Relaxed surfaces of SrIn2Ir (Cmcm)

Miller indices refer to the conventional cell with roughly a = 4.3 Å, b = 11.0 Å, c = 8.0 Å. A slab's termination, or an adsorbate's site, needn't be the most stable one. Unless it was free, the lattice is the bulk crystal's, which may come from another functional.

A (010) slab (8 In, 4 Ir and 4 Sr atoms), relaxed in RPBE:
16
Lattice="4.4011 0 0 0 8.224 0 0 0 25.4052" pbc="T T F"
Sr 0 6.168 7.876
In 2.201 0.513 8.827
In 2.201 3.599 8.827
Ir 0 2.056 9.565
Ir 2.201 6.168 10.058
In 0 4.539 10.982
In 0 7.797 10.982
Sr 2.201 2.056 12.064
Sr 2.201 6.168 13.341
In 0 0.427 14.423
In 0 3.685 14.423
Ir 2.201 2.056 15.347
Ir 0 6.168 15.841
In 2.201 4.625 16.579
In 2.201 7.711 16.579
Sr 0 2.056 17.53

A (010) slab with C added as an adsorbate (1 C, 16 In, 8 Ir and 8 Sr atoms), relaxed in RPBE with the first 16 atoms held:
33
Lattice="-8.8022 0 0 -4.4011 -8.224 0 0 0 25.4052" pbc="T T F"
Sr -8.802 -2.056 6.626
Sr -4.401 -2.056 6.626
In -11.003 -7.711 7.577
In -6.602 -7.711 7.577
In -11.003 -4.625 7.577
In -6.602 -4.625 7.577
Ir -8.802 -6.168 8.315
Ir -4.401 -6.168 8.315
Ir -6.602 -2.056 8.808
Ir -2.201 -2.056 8.808
In -8.802 -3.685 9.732
In -4.401 -3.685 9.732
In -8.802 -0.427 9.732
In -4.401 -0.427 9.732
Sr -11.003 -6.168 10.814
Sr -6.602 -6.168 10.814
Sr -6.624 -2.033 12.142
Sr -2.178 -2.033 12.142
In -8.802 -7.772 13.14
In -8.802 -4.578 13.125
In -4.401 -7.733 13.209
In -4.401 -4.488 13.152
Ir -11.013 -6.136 14.049
Ir -6.591 -6.136 14.049
Ir -4.401 -1.993 14.584
Ir -8.802 -2.202 14.867
In -6.478 -3.606 15.348
In -2.324 -3.606 15.348
In -6.449 -0.378 15.448
In -2.354 -0.378 15.448
C -8.802 -0.74 15.973
Sr -8.802 -5.904 16.256
Sr -4.401 -6.285 16.377

A (010) slab with C added as an adsorbate (1 C, 16 In, 8 Ir and 8 Sr atoms), relaxed in RPBE with the first 16 atoms held:
33
Lattice="-8.8022 0 0 -4.4011 -8.224 0 0 0 25.4052" pbc="T T F"
Sr -8.802 -2.056 6.626
Sr -4.401 -2.056 6.626
In -11.003 -7.711 7.577
In -6.602 -7.711 7.577
In -11.003 -4.625 7.577
In -6.602 -4.625 7.577
Ir -8.802 -6.168 8.315
Ir -4.401 -6.168 8.315
Ir -6.602 -2.056 8.808
Ir -2.201 -2.056 8.808
In -8.802 -3.685 9.732
In -4.401 -3.685 9.732
In -8.802 -0.427 9.732
In -4.401 -0.427 9.732
Sr -11.003 -6.168 10.814
Sr -6.602 -6.168 10.814
Sr -6.57 -2.056 12.01
Sr -2.181 -2.056 12.181
In -8.824 -7.741 13.119
In -4.423 -4.595 13.119
In -4.382 -7.844 13.243
In -8.783 -4.492 13.243
Ir -6.623 -6.227 14.076
Ir -11.024 -6.109 14.076
Ir -4.474 -2.056 14.418
Ir -8.479 -2.056 14.851
In -6.373 -3.736 15.417
In -6.373 -0.376 15.417
In -2.604 -3.694 15.544
In -2.604 -0.418 15.544
C -9.799 -2.056 16.074
Sr -4.462 -6.517 16.343
Sr -8.863 -5.819 16.343

A (010) slab with C added as an adsorbate (1 C, 16 In, 8 Ir and 8 Sr atoms), relaxed in RPBE with the first 16 atoms held:
33
Lattice="-8.8022 0 0 -4.4011 -8.224 0 0 0 25.4052" pbc="T T F"
Sr -8.802 -2.056 6.626
Sr -4.401 -2.056 6.626
In -11.003 -7.711 7.577
In -6.602 -7.711 7.577
In -11.003 -4.625 7.577
In -6.602 -4.625 7.577
Ir -8.802 -6.168 8.315
Ir -4.401 -6.168 8.315
Ir -6.602 -2.056 8.808
Ir -2.201 -2.056 8.808
In -8.802 -3.685 9.732
In -4.401 -3.685 9.732
In -8.802 -0.427 9.732
In -4.401 -0.427 9.732
Sr -11.003 -6.168 10.814
Sr -6.602 -6.168 10.814
Sr -6.618 -2.057 12.052
Sr -2.184 -2.057 12.052
In -4.401 -7.783 13.211
In -8.802 -7.746 13.2
In -8.802 -4.55 13.214
In -4.401 -4.589 13.199
Ir -11.002 -6.168 14.16
Ir -6.602 -6.168 14.16
Ir -8.802 -2.054 14.503
In -6.671 -3.612 15.357
In -2.132 -3.612 15.357
In -6.668 -0.5 15.351
In -2.134 -0.5 15.351
Ir -4.401 -2.057 16.041
Sr -8.802 -6.41 16.37
Sr -4.401 -5.926 16.366
C -4.401 -2.033 17.76

A (010) slab with C added as an adsorbate (1 C, 16 In, 8 Ir and 8 Sr atoms), relaxed in RPBE with the first 16 atoms held:
33
Lattice="-8.8022 0 0 -4.4011 -8.224 0 0 0 25.4052" pbc="T T F"
Sr -8.802 -2.056 6.626
Sr -4.401 -2.056 6.626
In -11.003 -7.711 7.577
In -6.602 -7.711 7.577
In -11.003 -4.625 7.577
In -6.602 -4.625 7.577
Ir -8.802 -6.168 8.315
Ir -4.401 -6.168 8.315
Ir -6.602 -2.056 8.808
Ir -2.201 -2.056 8.808
In -8.802 -3.685 9.732
In -4.401 -3.685 9.732
In -8.802 -0.427 9.732
In -4.401 -0.427 9.732
Sr -11.003 -6.168 10.814
Sr -6.602 -6.168 10.814
Sr -2.201 -2.056 11.945
Sr -6.602 -2.056 12.05
In -8.674 -7.806 13.303
In -4.529 -7.806 13.303
In -8.93 -4.53 13.303
In -4.273 -4.53 13.303
Ir -11.003 -6.285 14.087
Ir -6.602 -6.051 14.087
C -2.201 -2.056 14.612
Ir -9.116 -2.056 14.686
Ir -4.087 -2.056 14.686
In -6.602 -3.52 15.254
In -6.602 -0.592 15.254
In -2.201 -3.856 16.111
In -2.201 -0.256 16.111
Sr -8.802 -6.168 16.377
Sr -4.401 -6.168 16.377

A (010) slab with CH3 added as an adsorbate (1 C, 3 H, 16 In, 8 Ir and 8 Sr atoms), relaxed in RPBE with the first 16 atoms held:
36
Lattice="-8.8022 0 0 -4.4011 -8.224 0 0 0 25.4052" pbc="T T F"
Sr -8.802 -2.056 6.626
Sr -4.401 -2.056 6.626
In -11.003 -7.711 7.577
In -6.602 -7.711 7.577
In -11.003 -4.625 7.577
In -6.602 -4.625 7.577
Ir -8.802 -6.168 8.315
Ir -4.401 -6.168 8.315
Ir -6.602 -2.056 8.808
Ir -2.201 -2.056 8.808
In -8.802 -3.685 9.732
In -4.401 -3.685 9.732
In -8.802 -0.427 9.732
In -4.401 -0.427 9.732
Sr -11.003 -6.168 10.814
Sr -6.602 -6.168 10.814
Sr -6.602 -2.058 12.089
Sr -2.201 -2.055 12.089
In -8.772 -7.764 13.233
In -4.433 -7.763 13.233
In -8.772 -4.572 13.233
In -4.433 -4.573 13.233
Ir -11.003 -6.169 14.05
Ir -6.603 -6.168 14.209
Ir -8.803 -2.055 14.589
Ir -4.402 -2.058 14.588
In -2.201 -3.567 15.236
In -6.602 -0.546 15.236
In -6.603 -3.624 15.376
In -2.202 -0.488 15.376
Sr -9.042 -6.169 16.518
Sr -4.161 -6.169 16.521
C -10.946 -6.183 18.478
H -10.383 -7.074 18.838
H -10.383 -5.298 18.852
H -11.842 -6.188 19.138

A (010) slab with CH3 added as an adsorbate (1 C, 3 H, 16 In, 8 Ir and 8 Sr atoms), relaxed in RPBE with the first 16 atoms held:
36
Lattice="-8.8022 0 0 -4.4011 -8.224 0 0 0 25.4052" pbc="T T F"
Sr -8.802 -2.056 6.626
Sr -4.401 -2.056 6.626
In -11.003 -7.711 7.577
In -6.602 -7.711 7.577
In -11.003 -4.625 7.577
In -6.602 -4.625 7.577
Ir -8.802 -6.168 8.315
Ir -4.401 -6.168 8.315
Ir -6.602 -2.056 8.808
Ir -2.201 -2.056 8.808
In -8.802 -3.685 9.732
In -4.401 -3.685 9.732
In -8.802 -0.427 9.732
In -4.401 -0.427 9.732
Sr -11.003 -6.168 10.814
Sr -6.602 -6.168 10.814
Sr -2.2 -2.071 12.101
Sr -6.602 -2.029 12.135
In -8.792 -7.788 13.208
In -4.411 -7.788 13.209
In -8.783 -4.547 13.208
In -4.42 -4.547 13.208
Ir -11.002 -6.189 13.997
Ir -6.602 -6.176 14.134
Ir -8.794 -2.052 14.591
Ir -4.409 -2.052 14.59
In -2.2 -3.615 15.319
In -6.602 -3.622 15.375
In -6.6 -0.507 15.385
In -2.201 -0.528 15.351
Sr -8.895 -6.249 16.314
Sr -4.307 -6.25 16.316
C -10.997 -7.881 17.751
H -11.004 -6.828 18.122
H -7.467 -0.158 18.209
H -5.714 -0.143 18.204

A (010) slab with CH3 added as an adsorbate (1 C, 3 H, 16 In, 8 Ir and 8 Sr atoms), relaxed in RPBE with the first 16 atoms held:
36
Lattice="-8.8022 0 0 -4.4011 -8.224 0 0 0 25.4052" pbc="T T F"
Sr -8.802 -2.056 6.626
Sr -4.401 -2.056 6.626
In -11.003 -7.711 7.577
In -6.602 -7.711 7.577
In -11.003 -4.625 7.577
In -6.602 -4.625 7.577
Ir -8.802 -6.168 8.315
Ir -4.401 -6.168 8.315
Ir -6.602 -2.056 8.808
Ir -2.201 -2.056 8.808
In -8.802 -3.685 9.732
In -4.401 -3.685 9.732
In -8.802 -0.427 9.732
In -4.401 -0.427 9.732
Sr -11.003 -6.168 10.814
Sr -6.602 -6.168 10.814
Sr -6.617 -2.048 12.063
Sr -2.185 -2.048 12.063
In -8.802 -4.578 13.116
In -8.802 -7.876 13.236
In -4.401 -7.748 13.154
In -4.401 -4.463 13.27
Ir -10.988 -6.168 14.12
Ir -6.617 -6.168 14.12
Ir -8.802 -2.027 14.481
In -6.744 -3.623 15.299
In -2.058 -3.623 15.299
Ir -4.401 -2.16 15.267
In -6.661 -0.509 15.317
In -2.141 -0.509 15.317
Sr -8.802 -6.293 16.313
Sr -4.401 -6.006 16.309
C -4.401 -2.464 17.424
H -4.401 -3.521 17.765
H -5.29 -2.016 17.894
H -3.513 -2.016 17.894
